Relaxed structures from a DFT study of these cases:
- an O vacancy with added F near the interface of amorphous HfO2 on amorphous In3GaZn2O8
- an O vacancy near the interface of amorphous HfO2 on amorphous In3GaZn2O8

They can include metastable forms and reference structures, such as a clean host or a free molecule. Learned potentials proposed many of the starting structures, and made any amorphous part.

A periodic cell (FGa10Hf40In30O160Zn20, net moment 1 μB), relaxed in r2SCAN:
261
Lattice="11 0 0 0 11 0 0 0 26.6804" pbc="T T T"
O 4.333 5.754 0.323
In 1.697 9.266 0.267
O 5.048 0.026 0.511
Ga 0.814 4.096 0.737
O 3.45 8.276 0.711
O 10.477 5.397 0.879
In 9.608 1.844 0.958
Zn 5.041 1.89 1.085
O 0.379 7.797 1.134
O 6.983 5.312 1.431
Zn 6.88 7.409 1.438
O 8.829 7.348 1.548
O 7.391 9.666 1.474
In 9.58 9.376 1.814
O 0.56 2.63 1.914
O 0.665 10.235 1.897
In 1.858 0.977 1.98
O 1.928 5.072 1.958
In 4.843 9.522 1.955
In 3.628 6.518 2.099
Zn 7.188 0.424 2.285
In 8.861 5.284 2.345
O 3.549 2.178 2.423
Ga 0.711 6.459 2.408
O 9.2 0.405 2.473
O 6.403 2.284 2.504
Zn 5.903 4.13 2.457
O 5.339 7.619 2.739
O 9.121 3.205 2.763
O 3.106 10.432 2.909
Zn 3.007 3.82 3.295
O 2.088 7.356 3.293
O 4.583 5.038 3.469
O 5.761 10.718 3.545
O 10.487 5.872 3.63
In 1.513 9.267 3.673
Zn 4.222 0.865 3.832
O 10.253 9.099 3.921
Zn 7.725 2.459 3.959
In 10.971 3.433 3.996
O 0.658 1.3 4.273
O 7.887 5.633 4.257
In 9.912 0.16 4.494
In 5.745 6.599 4.652
O 7.266 8.112 4.685
O 1.832 4.014 4.771
In 9.262 7.375 4.789
O 7.974 0.706 4.947
In 6.644 9.912 5.314
O 3.474 1.353 5.489
O 7.007 3.134 5.659
O 9.757 3.656 5.659
O 3.776 6.96 5.654
O 1.828 9.477 5.729
Ga 8.067 4.676 5.867
In 1.529 1.025 6.222
In 2.572 5.305 6.22
O 4.716 9.723 6.3
O 6.294 5.56 6.374
O 10.728 7.148 6.362
O 10.609 0.018 6.519
Ga 3.291 8.527 6.488
O 9.106 8.6 6.742
Zn 0.109 9.065 6.676
Ga 4.27 0.432 6.888
In 7.563 1.473 6.928
Zn 5.471 3.639 6.851
O 7.291 10.434 7.232
O 5.522 1.632 7.437
O 3.816 4.275 7.487
O 8.778 5.349 7.47
In 10.552 3.964 7.662
O 1.12 5.342 7.656
Ga 9.21 7.111 7.849
O 2.76 0.28 7.923
O 0.801 2.173 7.908
O 9.009 2.35 8.076
Zn 6.437 6.047 8.205
O 2.781 8.128 8.224
In 10.242 0.629 8.51
F 0.516 9.755 8.685
O 6.319 4.072 8.811
O 7.565 7.522 8.85
Zn 1.461 6.754 8.966
In 7.07 9.64 9.098
Zn 2.135 1.903 9.312
O 10.408 7.041 9.283
Zn 5.428 1.3 9.429
In 4.272 4.475 9.532
In 2.78 9.776 9.538
O 4.987 10.36 9.627
O 7.301 1.119 9.729
O 9.153 9.993 9.69
In 7.984 3.339 9.773
O 10.022 4.214 9.791
O 5.269 6.407 9.85
O 3.981 2.438 9.875
O 2.627 5.708 10.269
Ga 10.43 8.73 10.348
O 10.442 1.168 10.485
O 1.279 8.205 10.646
O 2.294 0.417 10.713
Ga 9.786 5.872 10.755
In 7.024 7.053 10.999
O 1.658 2.949 11.169
O 8.003 5.235 11.183
In 3.82 7.152 11.19
O 6.706 9.105 11.19
In 8.562 0.531 11.275
O 9.179 7.626 11.392
In 10.61 3.014 11.563
O 3.583 9.125 11.61
Ga 5.194 10.119 11.596
Zn 0.771 0.37 11.849
O 8.499 2.664 11.766
In 3.552 1.912 11.911
O 4.055 4.078 12.084
In 2.025 4.777 12.105
O 10.757 9.714 12.133
O 5.428 0.894 12.244
O 10.869 5.229 12.161
O 5.449 6.744 12.58
In 1.351 8.371 12.769
Zn 8.056 4.185 12.911
O 10.812 1.507 13.135
O 8.083 10.705 13.077
O 2.594 6.611 13.151
In 9.134 8.789 13.169
Ga 5.002 5.073 13.269
O 2.596 0.98 13.546
O 5.226 9.851 13.681
O 6.403 4.058 13.814
O 10.741 7.496 13.87
O 1.23 3.921 13.952
Zn 5.88 8.041 14.022
O 7.729 7.7 14.117
Hf 6.354 0.441 14.237
Zn 3.389 10.37 14.333
O 9.199 4.584 14.414
Hf 10.975 5.58 14.373
Zn 9.765 0.713 14.663
Hf 1.176 2.02 14.686
O 2.248 8.775 14.655
O 4.308 5.301 14.989
O 5.182 1.935 15.11
Hf 3.132 7.002 15.343
O 8.067 0.473 15.413
O 0.467 10.933 15.366
Zn 8.289 6.703 15.604
O 10.429 2.419 15.656
O 4.888 7.982 15.69
Hf 5.801 3.906 15.792
O 1.489 5.912 15.822
O 2.447 2.371 16.225
O 10.005 5.954 16.25
O 5.845 10.766 16.181
O 3.104 10.721 16.28
O 7.47 2.828 16.397
Hf 9.26 3.859 16.433
O 6.911 5.476 16.392
Hf 1.353 9.743 16.673
Hf 4.325 1.202 16.859
O 7.639 7.957 17.06
Hf 5.811 8.948 17.216
Hf 7.784 0.94 17.337
O 2.486 7.84 17.269
O 4.621 3.423 17.354
O 10.791 8.3 17.373
O 0.143 4.12 17.585
Hf 0.649 6.429 17.652
O 9.475 10.704 17.666
Hf 2.03 3.33 17.908
O 9.244 2.105 18.24
O 8.627 4.674 18.205
O 5.934 1.291 18.319
Hf 9.039 8.825 18.343
Hf 7.072 6.035 18.36
O 5.301 7.407 18.442
O 4.484 9.927 18.523
O 7.22 10.046 18.531
O 1.283 10.685 18.468
O 3.353 1.882 18.677
O 2.185 5.2 18.714
O 0.895 2.155 19.124
Hf 10.484 0.585 19.231
O 5.971 4.826 19.345
Hf 10.053 3.702 19.432
Hf 3.599 8.171 19.381
Hf 5.226 3.011 19.451
O 10.679 5.89 19.496
O 8.341 7.207 19.498
O 1.486 7.74 19.739
O 10.007 9.504 20.001
Hf 5.897 10.723 20.045
Hf 2.493 0.69 20.099
O 6.821 2.451 20.504
Hf 1.524 5.798 20.639
O 4.51 1.059 20.731
O 9.818 1.963 20.702
O 8.704 4.519 20.719
O 3.619 6.597 20.658
O 2.712 9.726 20.739
O 5.077 9.058 20.911
O 0.627 0.2 21.007
O 0.478 4.014 21.037
O 4.267 3.707 21.136
Hf 9.291 6.361 21.144
Hf 0.696 9.09 21.197
O 7.328 10.679 21.392
O 2.286 1.942 21.72
O 0.097 6.998 21.877
Hf 7.489 3.496 21.994
Hf 0.303 2.162 22.088
O 8.027 7.626 22.092
Hf 4.388 5.508 22.219
O 6.402 5.212 22.379
O 2.251 5.651 22.534
Hf 3.899 9.149 22.598
Hf 4.141 2.166 22.655
Hf 8.202 9.54 22.668
O 1.956 8.579 22.824
O 10.217 9.411 22.799
O 4.183 0.05 23.113
O 8.847 5.372 23.073
O 6.181 2.374 23.248
O 8.895 2.622 23.274
O 4.796 7.379 23.271
O 4.025 4.067 23.624
O 0.589 0.688 23.724
O 0.429 3.269 23.814
Hf 7.247 6.599 23.8
Hf 1.342 6.88 23.828
O 7.261 8.662 24.261
O 8.606 10.933 24.25
Hf 9.714 4.22 24.546
O 3.204 1.851 24.558
Hf 7.515 1.716 24.678
Hf 10.495 10.26 24.698
O 3.741 9.212 24.85
O 6.122 0.202 24.92
O 10.919 5.921 24.894
O 5.746 5.802 24.995
O 2.793 6.313 25.048
O 0.574 8.514 25.241
Hf 4.115 0.133 25.263
Hf 1.161 1.904 25.27
O 8.028 3.525 25.484
O 8.394 6.272 25.478
Hf 3.847 4.324 25.597
Hf 4.477 7.393 25.592
Hf 7.271 9.903 26.078
O 10.833 0.576 26.203
O 10.584 3.124 26.192
O 9.274 9.165 26.215
O 2.155 3.519 26.281
Zn 6.747 4.7 26.307
O 5.279 3.157 26.353
Hf 10.013 7.122 26.352
O 2.37 0.324 26.506
O 7.919 0.975 26.636
O 6.029 8.302 26.553

A periodic cell (FGa10Hf40In30O160Zn20, charge +1), relaxed in r2SCAN:
261
Lattice="11 0 0 0 11 0 0 0 26.6804" pbc="T T T"
In 1.731 9.264 0.234
O 4.358 5.765 0.328
O 5.058 0.06 0.503
O 3.474 8.281 0.725
Ga 0.858 4.093 0.757
O 10.533 5.419 0.917
In 9.658 1.841 0.96
Zn 5.081 1.918 1.085
O 0.4 7.827 1.151
O 7.013 5.321 1.413
Zn 6.908 7.394 1.404
O 7.415 9.676 1.467
O 8.855 7.356 1.592
In 9.609 9.408 1.782
In 1.953 0.994 1.888
O 0.619 2.617 1.932
In 4.898 9.535 1.924
O 0.699 10.282 1.854
O 1.958 5.088 1.971
In 3.657 6.536 2.11
Zn 7.229 0.467 2.212
In 8.889 5.264 2.32
O 3.598 2.212 2.437
Zn 5.926 4.145 2.444
Ga 0.732 6.465 2.41
O 9.238 0.413 2.486
O 6.471 2.32 2.471
O 9.181 3.213 2.744
O 5.394 7.64 2.747
O 3.152 10.454 2.878
Zn 3.03 3.838 3.333
O 2.103 7.369 3.312
O 4.613 5.052 3.454
O 5.801 10.761 3.501
In 1.524 9.301 3.579
O 10.5 5.918 3.666
Zn 4.24 0.877 3.839
Zn 7.779 2.475 3.944
O 10.277 9.092 3.884
In 0.006 3.398 4.018
O 7.868 5.614 4.224
O 0.642 1.312 4.352
In 9.946 0.12 4.528
In 5.788 6.582 4.626
In 9.238 7.365 4.639
O 1.833 4.101 4.778
O 8.02 0.729 4.928
O 7.303 8.104 4.868
In 6.705 9.979 5.246
O 3.477 1.404 5.489
O 6.948 3.113 5.633
O 9.675 3.563 5.608
O 3.854 6.977 5.59
O 1.931 9.546 5.622
Ga 8.023 4.649 5.847
In 1.534 0.97 6.243
Ga 3.448 8.625 6.217
O 4.82 9.844 6.225
In 2.526 5.406 6.269
O 6.291 5.542 6.368
O 9.922 7.814 6.551
O 10.646 10.836 6.557
Zn 0.427 8.969 6.823
Ga 4.277 0.499 6.886
In 7.556 1.466 6.893
Zn 5.427 3.647 6.855
O 7.473 10.387 7.184
O 5.548 1.645 7.478
O 3.807 4.386 7.519
O 0.911 5.24 7.525
O 8.76 5.244 7.464
In 10.461 3.813 7.634
O 1.868 7.627 7.65
O 2.785 0.29 7.924
O 0.754 2.081 7.924
Ga 9.103 6.981 7.935
O 8.974 2.276 8.109
O 3.114 8.329 8.082
Zn 6.295 6.064 8.185
In 10.209 0.531 8.514
O 6.29 4.064 8.835
O 7.512 7.54 8.753
F 0.642 9.799 8.805
Zn 1.233 6.386 9.075
In 7.067 9.696 9.077
Zn 2.078 1.913 9.345
O 10.327 6.949 9.339
Zn 5.426 1.3 9.471
In 4.269 4.443 9.582
In 2.801 9.845 9.587
O 9.189 9.902 9.649
O 4.976 10.356 9.611
O 7.291 0.998 9.735
In 7.951 3.317 9.784
O 9.976 4.173 9.816
O 5.221 6.427 9.844
O 3.952 2.41 9.878
O 2.586 5.645 10.265
Ga 10.434 8.665 10.382
O 10.41 1.124 10.491
O 1.282 8.116 10.664
O 2.266 0.442 10.755
Ga 9.71 5.817 10.825
In 6.974 7.052 11.002
O 1.626 2.943 11.167
O 7.927 5.213 11.2
In 3.737 7.138 11.193
O 6.712 9.107 11.153
In 8.558 0.487 11.299
O 9.129 7.595 11.411
In 10.577 2.974 11.571
O 3.58 9.129 11.577
Ga 5.204 10.103 11.603
O 8.45 2.627 11.764
Zn 0.737 0.341 11.873
In 3.538 1.898 11.93
O 4.045 4.076 12.063
In 1.999 4.742 12.143
O 10.735 9.671 12.128
O 5.419 0.887 12.234
O 10.833 5.188 12.187
O 5.402 6.748 12.563
In 1.314 8.336 12.79
Zn 8.024 4.139 12.933
O 10.783 1.484 13.146
O 2.577 6.587 13.132
O 8.064 10.662 13.091
In 9.103 8.756 13.19
Ga 4.981 5.075 13.267
O 2.583 0.966 13.557
O 5.212 9.835 13.663
O 6.367 4.049 13.818
O 10.707 7.465 13.881
O 1.212 3.894 13.971
Zn 5.852 8.024 14.028
O 7.694 7.649 14.11
Hf 6.336 0.43 14.252
Zn 3.376 10.351 14.337
O 9.173 4.546 14.427
Hf 10.945 5.549 14.394
O 2.24 8.753 14.644
Zn 9.752 0.692 14.693
Hf 1.161 1.99 14.707
O 4.285 5.294 14.985
O 5.165 1.923 15.116
O 8.046 0.468 15.418
Hf 3.117 6.994 15.36
O 0.458 10.91 15.365
Zn 8.261 6.682 15.615
O 10.417 2.396 15.673
O 4.873 7.973 15.696
Hf 5.778 3.899 15.802
O 1.47 5.9 15.82
O 2.437 2.351 16.232
O 5.819 10.746 16.171
O 9.982 5.934 16.256
O 3.088 10.702 16.279
O 7.448 2.82 16.405
O 6.884 5.467 16.406
Hf 9.243 3.837 16.452
Hf 1.34 9.727 16.69
Hf 4.307 1.183 16.865
O 7.633 7.952 17.061
Hf 5.805 8.938 17.22
Hf 7.776 0.936 17.348
O 2.471 7.83 17.263
O 4.595 3.423 17.36
O 10.78 8.287 17.376
O 0.139 4.114 17.589
Hf 0.637 6.414 17.656
O 9.471 10.7 17.669
Hf 2.03 3.325 17.912
O 9.236 2.106 18.239
O 8.618 4.668 18.216
O 5.926 1.285 18.315
Hf 9.032 8.82 18.348
Hf 7.062 6.029 18.371
O 5.295 7.401 18.447
O 4.478 9.925 18.522
O 7.214 10.043 18.528
O 1.276 10.677 18.473
O 3.348 1.871 18.679
O 2.181 5.198 18.714
O 0.892 2.151 19.128
Hf 10.48 0.581 19.234
Hf 10.053 3.7 19.439
O 5.965 4.819 19.358
Hf 3.602 8.171 19.394
Hf 5.221 3.004 19.452
O 10.678 5.888 19.501
O 8.338 7.204 19.501
O 1.492 7.739 19.744
O 10.006 9.499 20.004
Hf 5.895 10.72 20.047
Hf 2.491 0.688 20.107
O 6.821 2.441 20.5
Hf 1.53 5.795 20.642
O 4.512 1.06 20.73
O 9.814 1.962 20.702
O 8.711 4.521 20.733
O 3.624 6.592 20.661
O 2.712 9.727 20.746
O 5.074 9.053 20.909
O 0.624 0.2 21.009
O 0.483 4.011 21.039
O 4.273 3.705 21.141
Hf 9.297 6.364 21.147
Hf 0.698 9.087 21.198
O 7.328 10.674 21.391
O 2.291 1.941 21.724
O 0.107 6.995 21.881
Hf 7.491 3.486 21.989
Hf 0.303 2.16 22.084
O 8.032 7.63 22.095
Hf 4.405 5.51 22.22
O 6.42 5.212 22.385
O 2.262 5.645 22.538
Hf 3.902 9.151 22.601
Hf 4.15 2.17 22.652
Hf 8.21 9.542 22.668
O 1.961 8.579 22.83
O 10.225 9.412 22.799
O 4.207 0.049 23.109
O 8.873 5.388 23.088
O 6.194 2.373 23.255
O 8.909 2.625 23.273
O 4.796 7.385 23.276
O 4.044 4.074 23.629
O 0.605 0.69 23.715
O 0.443 3.272 23.813
Hf 7.275 6.599 23.805
Hf 1.356 6.875 23.825
O 7.28 8.66 24.269
O 8.624 10.934 24.255
O 3.217 1.854 24.548
Hf 9.735 4.223 24.546
Hf 7.535 1.723 24.68
Hf 10.515 10.266 24.686
O 6.149 0.201 24.916
O 10.942 5.921 24.913
O 3.743 9.221 24.862
O 5.769 5.816 24.997
O 2.808 6.318 25.057
Hf 4.142 0.144 25.249
O 0.586 8.511 25.241
Hf 1.179 1.919 25.254
O 8.06 3.526 25.491
O 8.418 6.289 25.5
Hf 3.868 4.335 25.6
Hf 4.493 7.398 25.587
Hf 7.299 9.905 26.066
O 10.851 0.594 26.188
O 10.62 3.15 26.21
O 9.301 9.167 26.219
O 5.309 3.164 26.333
O 2.192 3.505 26.298
Zn 6.766 4.696 26.296
Hf 10.045 7.127 26.359
O 2.39 0.328 26.48
O 7.946 0.976 26.647
O 6.036 8.323 26.561

A periodic cell (FGa10Hf40In30O160Zn20, charge -1), relaxed in r2SCAN:
261
Lattice="11 0 0 0 11 0 0 0 26.6804" pbc="T T T"
O 4.352 5.747 0.314
In 1.724 9.255 0.275
O 5.082 0.031 0.487
O 3.475 8.265 0.701
Ga 0.84 4.093 0.76
O 10.495 5.397 0.882
In 9.641 1.821 0.969
Zn 5.119 1.89 1.097
O 0.386 7.804 1.143
O 7.009 5.278 1.411
Zn 6.894 7.357 1.407
O 7.407 9.691 1.481
O 8.838 7.348 1.574
In 9.627 9.388 1.8
In 1.946 0.982 1.895
O 0.618 2.604 1.923
In 4.91 9.516 1.93
O 0.72 10.249 1.899
O 1.935 5.102 1.957
In 3.653 6.512 2.1
In 8.892 5.248 2.316
Zn 7.239 0.402 2.393
O 3.598 2.211 2.425
Ga 0.738 6.486 2.44
O 9.246 0.393 2.497
O 6.481 2.281 2.496
Zn 5.956 4.121 2.513
O 9.186 3.193 2.732
O 5.382 7.61 2.714
O 3.168 10.453 2.838
O 2.121 7.388 3.298
Zn 3.031 3.823 3.362
O 4.605 5.037 3.454
O 5.764 10.709 3.563
O 10.481 5.933 3.652
In 1.601 9.317 3.694
Zn 4.225 0.867 3.839
O 10.282 9.058 3.883
Zn 7.819 2.465 3.968
In 0.009 3.354 4.029
O 7.852 5.593 4.194
O 0.606 1.278 4.362
In 9.914 0.063 4.565
In 9.174 7.359 4.611
In 5.72 6.608 4.669
O 1.798 4.149 4.751
O 7.245 8.115 4.781
O 7.974 0.673 4.922
In 6.58 9.912 5.362
O 3.459 1.397 5.473
O 6.953 3.102 5.613
O 9.658 3.546 5.593
O 3.899 6.994 5.664
O 1.956 9.677 5.701
Ga 8.025 4.649 5.838
In 1.516 0.862 6.247
In 2.439 5.479 6.279
O 4.709 9.729 6.341
O 6.343 5.536 6.354
O 9.739 7.872 6.519
O 10.576 10.769 6.573
Ga 3.306 8.416 6.708
Zn 0.382 8.877 6.73
Ga 4.261 0.445 6.844
Zn 5.413 3.621 6.793
In 7.547 1.451 6.886
O 1.678 7.443 7.098
O 7.424 10.376 7.235
O 5.532 1.61 7.424
O 3.838 4.419 7.436
O 8.779 5.237 7.456
In 10.443 3.763 7.656
O 1.043 4.961 7.724
O 2.801 0.361 7.937
O 0.713 1.989 7.914
Ga 9.055 6.993 7.933
O 8.971 2.241 8.094
Zn 6.356 5.995 8.177
In 10.196 0.488 8.528
O 3.604 8.334 8.623
O 6.305 3.951 8.787
O 7.49 7.542 8.779
F 0.65 9.742 8.83
Zn 1.279 6.54 8.856
In 7.023 9.685 9.13
Zn 2.026 1.995 9.347
O 10.329 6.957 9.283
Zn 5.46 1.4 9.431
In 4.252 4.423 9.495
In 2.869 10.006 9.554
O 9.166 9.906 9.685
O 5.025 10.515 9.749
O 7.315 1.07 9.774
In 7.955 3.287 9.815
O 9.948 4.147 9.829
O 5.359 6.25 9.843
O 3.931 2.428 9.872
O 2.626 5.695 10.165
Ga 10.454 8.651 10.37
O 10.413 1.145 10.498
In 3.776 7.384 10.55
O 1.24 7.995 10.691
O 2.255 0.505 10.78
Ga 9.738 5.822 10.784
O 1.62 3.006 11.138
In 6.971 7.022 11.078
O 7.954 5.208 11.209
O 6.639 9.063 11.17
In 8.578 0.505 11.317
O 9.138 7.59 11.393
In 10.592 3.001 11.607
O 3.533 9.124 11.636
Ga 5.171 10.127 11.66
O 8.476 2.632 11.829
Zn 0.72 0.332 11.864
In 3.536 1.942 11.935
In 2.019 4.851 12.035
O 4.007 4.072 12.09
O 10.765 9.66 12.114
O 10.852 5.222 12.166
O 5.417 0.92 12.309
O 5.264 6.805 12.498
In 1.39 8.328 12.767
Zn 8.075 4.186 12.951
O 8.047 10.633 13.077
O 10.799 1.474 13.16
Ga 4.962 5.133 13.209
In 9.12 8.746 13.173
O 2.233 6.462 13.427
O 2.609 0.992 13.577
O 5.212 9.846 13.692
O 6.381 4.138 13.779
O 1.224 3.882 13.921
O 10.706 7.539 13.929
O 7.662 7.627 14.046
Zn 5.802 7.998 13.979
Hf 6.351 0.437 14.233
Zn 3.377 10.365 14.345
O 9.258 4.615 14.412
Hf 0.08 5.623 14.374
Zn 9.787 0.705 14.72
Hf 1.187 2.035 14.681
O 2.256 8.771 14.681
O 4.314 5.316 14.971
O 5.203 1.957 15.107
O 8.07 0.479 15.405
Hf 3.1 6.96 15.368
O 0.472 10.92 15.385
Zn 8.308 6.701 15.555
O 10.44 2.415 15.687
O 4.866 7.976 15.687
Hf 5.809 3.932 15.752
O 1.524 5.819 15.946
O 2.459 2.393 16.226
O 5.838 10.778 16.18
O 10.034 5.979 16.255
O 3.108 10.743 16.296
O 7.492 2.848 16.37
Hf 9.283 3.887 16.411
O 6.93 5.486 16.378
Hf 1.369 9.741 16.672
Hf 4.329 1.237 16.844
O 7.644 7.97 17.03
Hf 5.804 8.945 17.188
Hf 7.783 0.96 17.326
O 4.651 3.444 17.34
O 2.483 7.839 17.303
O 10.792 8.315 17.386
O 0.123 4.118 17.616
Hf 0.633 6.444 17.689
O 9.473 10.714 17.659
Hf 2.011 3.345 17.904
O 8.627 4.676 18.2
O 5.936 1.306 18.31
O 9.227 2.099 18.266
Hf 7.08 6.04 18.34
Hf 9.03 8.837 18.33
O 5.305 7.411 18.433
O 4.487 9.919 18.524
O 7.218 10.053 18.52
O 1.286 10.686 18.476
O 3.355 1.913 18.674
O 2.184 5.189 18.753
O 0.892 2.152 19.126
Hf 10.481 0.583 19.23
O 5.976 4.845 19.346
Hf 5.231 3.029 19.434
Hf 10.037 3.696 19.435
Hf 3.596 8.168 19.363
O 10.674 5.887 19.517
O 8.347 7.214 19.485
O 1.476 7.732 19.747
O 10.005 9.509 19.999
Hf 5.899 10.721 20.032
Hf 2.496 0.694 20.083
O 6.822 2.466 20.498
O 4.514 1.062 20.717
O 9.817 1.956 20.711
O 8.7 4.529 20.724
Hf 1.523 5.791 20.654
O 3.621 6.611 20.666
O 2.717 9.725 20.73
O 5.089 9.062 20.911
O 0.634 0.201 21.007
O 0.472 4.009 21.049
O 4.277 3.715 21.132
Hf 9.293 6.368 21.142
Hf 0.7 9.093 21.192
O 7.33 10.682 21.387
O 2.293 1.945 21.712
O 0.099 6.997 21.891
Hf 7.49 3.499 21.992
Hf 0.307 2.159 22.084
O 8.029 7.634 22.088
Hf 4.402 5.515 22.215
O 6.414 5.22 22.38
O 2.261 5.649 22.543
Hf 4.149 2.171 22.639
Hf 3.909 9.151 22.586
Hf 8.21 9.548 22.664
O 1.964 8.582 22.822
O 10.228 9.409 22.798
O 4.198 0.053 23.1
O 8.864 5.383 23.081
O 6.191 2.375 23.243
O 8.913 2.627 23.266
O 4.806 7.383 23.27
O 4.04 4.073 23.62
O 0.601 0.686 23.721
O 0.443 3.267 23.816
Hf 7.267 6.608 23.805
Hf 1.353 6.886 23.829
O 8.633 10.94 24.237
O 7.282 8.669 24.264
O 3.214 1.856 24.543
Hf 9.733 4.222 24.546
Hf 7.539 1.718 24.668
Hf 10.513 10.259 24.694
O 3.765 9.22 24.844
O 6.15 0.201 24.898
O 10.935 5.923 24.901
O 5.768 5.808 24.993
O 2.807 6.32 25.048
Hf 4.143 0.142 25.244
O 0.59 8.512 25.247
Hf 1.175 1.91 25.262
O 8.044 3.532 25.469
O 8.409 6.292 25.487
Hf 3.861 4.319 25.595
Hf 4.493 7.395 25.586
Hf 7.288 9.922 26.091
O 10.861 0.572 26.203
O 10.604 3.124 26.202
O 9.292 9.17 26.223
O 5.294 3.134 26.324
O 2.173 3.513 26.289
Zn 6.74 4.672 26.299
Hf 10.031 7.12 26.359
O 2.396 0.32 26.48
O 7.959 0.979 26.61
O 6.048 8.307 26.557
